Relaxed surfaces of Cs2HfW3O12 (P4332)

Miller indices refer to the conventional cell with roughly a = 10.4 Å. A slab's termination, or an adsorbate's site, needn't be the most stable one. Unless it was free, the lattice is the bulk crystal's, which may come from another functional.

A (100) slab (8 Cs, 4 Hf, 48 O and 12 W atoms), relaxed in r2SCAN with the first 26 atoms held:
72
Lattice="10.4267 0 0 0 10.4267 0 0 0 26.9236" pbc="T T F"
O 10.297 0.026 11.528
O 5.171 5.131 11.534
W 9.12 1.303 12.162
W 6.514 3.907 12.158
W 3.91 6.514 12.155
Hf 1.303 9.123 12.158
O 7.738 2.564 12.783
O 2.633 7.69 12.789
O 5.187 7.147 13.332
Cs 5.272 0.058 13.403
O 5.131 3.286 13.419
O 7.147 5.084 13.436
O 3.286 5.171 13.379
O 8.499 0.043 13.544
O 1.934 0.13 13.488
O 10.344 1.928 13.504
Cs 0.058 5.155 13.52
O 10.401 8.493 13.592
O 2.524 2.649 14.141
O 7.846 7.95 14.134
W 1.3 1.306 14.765
W 3.907 3.91 14.762
Hf 6.517 6.517 14.765
W 9.123 9.126 14.768
O 10.384 0.082 15.39
O 5.084 5.187 15.396
O 5.461 1.945 8.228
O 1.603 6.951 8.222
O 3.972 9.074 8.184
Cs 10.366 9.896 8.329
O 7.46 0.079 8.42
O 8.12 2.773 8.765
W 6.796 1.495 9.216
O 9.584 6.085 9.322
O 0.897 4.393 9.704
W 1.006 6.27 9.68
Hf 9.228 4.063 9.779
W 4.141 9.314 9.865
O 5.346 0.148 10.215
O 2.568 9.849 10.592
O 6.106 2.714 10.784
O 2.662 6.042 10.764
O 0.601 7.679 10.842
O 4.68 7.823 10.772
O 7.861 0.772 10.938
Cs 3.038 2.774 10.864
Cs 7.828 7.916 10.947
O 7.897 4.691 11.05
O 9.812 2.679 11.091
O 4.599 2.535 15.832
O 2.684 0.522 15.874
O 2.647 4.441 15.986
Cs 2.614 7.724 15.976
Cs 8.251 2.439 16.06
O 0.893 2.499 16.14
O 5.815 7.961 16.081
O 9.893 7.817 16.151
O 7.876 9.598 16.159
O 7.782 5.791 16.331
O 0.133 5.066 16.708
Hf 4.015 1.15 17.144
W 9.354 6.326 17.058
O 6.111 0.82 17.22
W 6.219 9.37 17.244
O 4.37 9.555 17.602
W 1.583 3.719 17.708
O 2.906 2.44 18.158
O 2.246 5.134 18.503
Cs 5.153 5.744 18.595
O 0.248 3.268 18.696
O 9.185 6.566 18.739
O 6.816 8.69 18.702

A (110) slab (16 Cs, 8 Hf, 96 O and 24 W atoms), relaxed in r2SCAN with the first 72 atoms held:
144
Lattice="10.4267 0 0 0 14.7456 0 0 0 32.5188" pbc="T T F"
O 2.564 5.108 13.181
O 5.084 5.987 13.226
O 5.187 8.832 13.152
O 2.633 9.6 13.152
O 2.736 12.445 13.226
O 5.256 13.324 13.181
O 5.239 1.276 13.336
O 2.581 2.411 13.336
W 1.303 3.691 13.72
Hf 6.517 7.373 13.72
Hf 1.303 11.059 13.72
W 6.517 14.741 13.72
O 7.794 1.276 14.103
O 0.026 2.411 14.103
O 7.95 5.987 14.214
O 10.297 12.445 14.214
O 0.043 5.108 14.258
O 7.846 8.832 14.287
O 10.401 9.6 14.287
O 7.777 13.324 14.258
O 1.928 3.775 15.535
O 5.892 14.657 15.535
Cs 2.665 0 15.645
Hf 9.123 1.843 15.563
Cs 5.155 3.686 15.645
O 8.493 3.797 15.636
W 9.126 5.532 15.565
Cs 2.548 7.29 15.563
W 9.123 9.216 15.567
Cs 5.272 11.142 15.563
W 9.12 12.9 15.565
O 9.754 14.635 15.636
O 5.886 7.3 15.673
O 9.748 7.401 15.651
O 8.499 11.031 15.651
O 1.934 11.132 15.673
O 7.69 1.349 16.949
O 0.13 2.337 16.949
O 0.082 5.08 16.896
O 7.738 13.352 16.896
O 7.903 6.04 16.956
O 7.863 8.678 16.984
O 10.384 9.754 16.984
O 10.344 12.392 16.956
W 1.306 3.689 17.404
W 6.52 7.371 17.408
W 1.3 11.061 17.408
W 6.514 14.743 17.404
O 5.171 1.305 17.828
O 2.649 2.382 17.828
O 2.689 5.019 17.856
O 5.296 5.98 17.916
O 5.343 8.722 17.863
O 2.477 9.71 17.863
O 2.524 12.452 17.916
O 5.131 13.413 17.856
O 0.673 3.76 19.139
O 7.147 14.672 19.139
O 3.286 0.028 19.161
W 3.91 1.843 19.245
O 4.534 3.658 19.161
Cs 7.762 3.769 19.249
W 3.913 5.527 19.247
O 3.279 7.263 19.176
Cs 10.368 7.373 19.166
Hf 3.91 9.216 19.249
Cs 7.878 11.059 19.166
O 4.541 11.169 19.176
W 3.907 12.905 19.247
Cs 0.058 14.663 19.249
O 7.141 7.284 19.277
O 0.679 11.148 19.277
Cs 2.264 0.035 8.453
Cs 5.556 3.651 8.453
O 2.581 3.768 8.453
O 5.239 14.664 8.453
Cs 2.484 7.587 8.669
Cs 5.336 10.845 8.669
O 6.924 8.045 8.755
O 0.896 10.386 8.755
O 7.806 0.044 9.379
O 0.014 3.642 9.379
O 7.41 5.588 9.809
O 0.41 12.843 9.809
W 1.649 3.717 9.953
W 6.171 14.715 9.953
W 6.519 7.074 10.152
W 1.301 11.358 10.152
O 4.881 6.098 10.308
O 2.939 12.334 10.308
O 5.095 8.613 10.519
O 2.725 9.819 10.519
O 5.535 1.609 10.559
O 2.285 2.078 10.559
O 2.261 5.385 10.585
O 5.559 13.047 10.585
O 4.312 3.845 11.605
O 3.508 14.587 11.605
O 7.32 7.547 11.74
O 0.5 10.885 11.74
W 3.91 9.216 11.829
Cs 10.125 0.114 11.874
Hf 3.91 1.843 11.878
Cs 8.122 3.572 11.874
W 3.807 5.614 11.915
O 3.193 7.401 11.889
O 4.627 11.031 11.889
W 4.013 12.818 11.915
O 0.757 3.79 11.967
O 7.063 14.642 11.967
Cs 0.071 7.336 12.172
Cs 7.749 11.096 12.172
O 5.146 1.407 20.554
O 2.674 2.279 20.554
O 2.712 5.082 20.596
O 5.259 5.921 20.552
O 2.561 12.511 20.552
O 5.108 13.35 20.596
O 5.206 8.641 20.747
O 2.614 9.791 20.747
Hf 1.362 3.712 20.984
Hf 6.458 14.72 20.984
W 6.372 7.352 21.175
W 1.448 11.08 21.175
O 7.868 8.607 21.303
O 10.379 9.824 21.303
O 7.722 1.584 21.439
O 0.098 2.103 21.439
O 8.026 5.745 21.687
O 10.221 12.687 21.687
O 0.362 4.791 22.372
O 7.458 13.641 22.372
W 9.123 1.843 22.532
Hf 9.123 9.216 22.561
O 6.177 7.239 22.88
O 1.643 11.193 22.88
W 9.24 5.652 23.01
O 9.839 7.389 23.031
O 8.408 11.043 23.031
W 9.006 12.78 23.01
O 9.395 0.374 23.438
O 8.852 3.313 23.438
O 8.609 5.581 24.589
O 9.638 12.851 24.589

A (111) slab (16 Cs, 8 Hf, 96 O and 24 W atoms), relaxed in r2SCAN with the first 57 atoms held:
144
Lattice="14.7456 0 0 7.3728 12.77 0 0 0 28.3737" pbc="T T F"
O 8.766 0.837 12.033
O 6.024 0.906 12.017
O 3.715 4.76 12.033
O 10.949 4.764 12.017
O 5.146 7.1 12.017
O 9.638 7.173 12.033
W 7.375 2.13 12.325
W 14.748 2.127 12.318
W 5.53 5.318 12.325
W 9.214 5.322 12.325
Hf 12.902 5.321 12.321
W 16.591 5.317 12.321
W 11.055 8.513 12.321
Hf 18.432 8.513 12.321
W 9.214 11.705 12.318
Hf 12.902 11.706 12.321
W 16.591 11.71 12.321
W 20.275 11.708 12.318
O 13.396 3.351 12.626
O 16.139 3.42 12.61
O 9.638 9.854 12.61
O 19.891 9.926 12.626
O 10.949 12.263 12.626
O 18.46 12.267 12.61
O 14.856 5.794 12.745
O 12.335 9.778 12.745
O 17.046 9.969 12.745
O 6.068 3.471 12.754
O 8.706 3.52 12.754
O 7.345 5.78 12.754
O 14.819 1.643 14.101
O 8.759 11.885 14.101
O 20.659 12.012 14.101
O 7.461 1.558 14.21
O 4.991 5.53 14.21
O 17.099 5.513 14.164
O 9.666 5.683 14.21
O 10.971 7.975 14.164
O 16.167 12.052 14.164
O 12.408 5.691 14.28
O 18.359 7.901 14.28
O 13.47 11.949 14.28
Cs 10.976 2.081 14.545
Cs 3.686 2.224 14.545
Cs 7.455 8.466 14.545
Cs 14.746 8.513 14.68
Hf 0 0 15.331
W 7.377 0 15.331
W 3.684 6.381 15.331
W 11.057 6.389 15.331
Cs 7.373 4.257 15.983
Cs 14.828 4.304 16.118
Cs 11.059 10.546 16.118
Cs 18.349 10.689 16.118
O 6.097 0.821 16.382
O 10.986 4.869 16.382
O 5.036 7.079 16.382
O 15.457 4.663 8.002
O 11.056 9.822 8.002
O 17.724 11.054 8.002
O 13.208 3.215 8.559
O 20.103 9.831 8.559
O 10.926 12.494 8.559
Cs 0 0 8.815
Cs 17.943 6.337 8.863
Cs 11.262 6.832 8.863
Cs 15.031 12.371 8.863
W 14.515 4.087 9.364
W 18.694 10.527 9.364
W 11.027 10.926 9.364
Hf 7.373 4.257 9.522
O 13.483 5.333 10.24
O 18.131 9.01 10.24
O 12.623 11.196 10.24
O 7.458 2.564 10.347
O 5.865 5.029 10.347
O 8.796 5.177 10.347
O 15.012 2.557 10.368
O 9.454 11.261 10.368
O 19.771 11.723 10.368
Cs 11.114 1.933 10.45
Cs 3.489 2.178 10.45
O 16.149 4.913 10.536
Cs 7.515 8.659 10.45
O 10.926 9.098 10.536
O 17.162 11.529 10.536
Cs 14.746 8.513 10.7
O 17.083 7.052 11.841
O 12.312 7.22 11.841
O 14.842 11.268 11.841
O 1.341 0.721 11.89
O 13.451 0.801 11.89
O 7.327 11.248 11.89
O 8.732 0.817 16.348
O 3.714 4.8 16.348
O 17.068 7.095 16.299
O 9.672 7.154 16.348
O 12.356 7.211 16.299
O 14.813 11.234 16.299
O 1.644 0.525 16.446
O 13.469 1.161 16.446
O 7.005 11.084 16.446
O 11.156 0.531 17.69
O 2.255 2.843 17.69
O 8.708 9.395 17.69
O 9.703 2.789 17.824
O 4.937 2.972 17.824
O 7.478 7.008 17.824
O 14.744 6.987 17.868
O 13.425 9.278 17.868
O 16.068 9.275 17.868
W 12.809 0.99 18.145
W 1.825 1.182 18.145
W 7.484 10.598 18.145
Hf 5.541 1.078 18.262
Hf 11.041 4.26 18.262
Hf 5.536 7.432 18.262
W 12.979 7.433 18.448
W 16.564 7.523 18.448
W 14.694 10.583 18.448
W 9.109 1.088 18.455
W 3.76 4.338 18.455
O 12.502 5.603 18.508
O 17.094 5.596 18.45
W 9.249 7.345 18.455
O 11.044 7.938 18.45
O 18.388 8.025 18.508
O 13.347 11.912 18.508
O 16.098 12.006 18.45
O 3.475 0.718 18.78
O 14.935 1.511 18.795
O 7.379 1.598 18.844
O 12.386 2.65 18.78
O 5.067 5.58 18.844
O 9.672 5.592 18.844
O 6.257 9.402 18.78
O 8.587 11.851 18.795
O 20.715 12.178 18.795
O 9.883 1.171 19.981
O 3.445 3.626 19.981
O 8.79 7.973 19.981
O 16.22 7.612 20.102
O 13.228 7.687 20.102
O 14.788 10.241 20.102
